Relaxed crystal structures

Pd4S (P-421c), relaxed in OFR2:
{"group": "P-42_1c", "cell": {"a": 5.122, "c": 5.573}, "sites": [["Pd", "8e", 0.1446, 0.2673, 0.3424], ["S", "2a", 0, 0, 0]]}

Pd2S3 (Pmmn), relaxed in r2SCAN:
{"group": "Pmmn", "origin": 2, "cell": {"a": 5.742, "b": 5.84, "c": 6.667}, "sites": [["Pd", "4c", 0, 0, 0], ["S", "2a", 0.25, 0.25, 0.1919], ["S", "4e", 0.25, 0.0719, 0.7312]]}
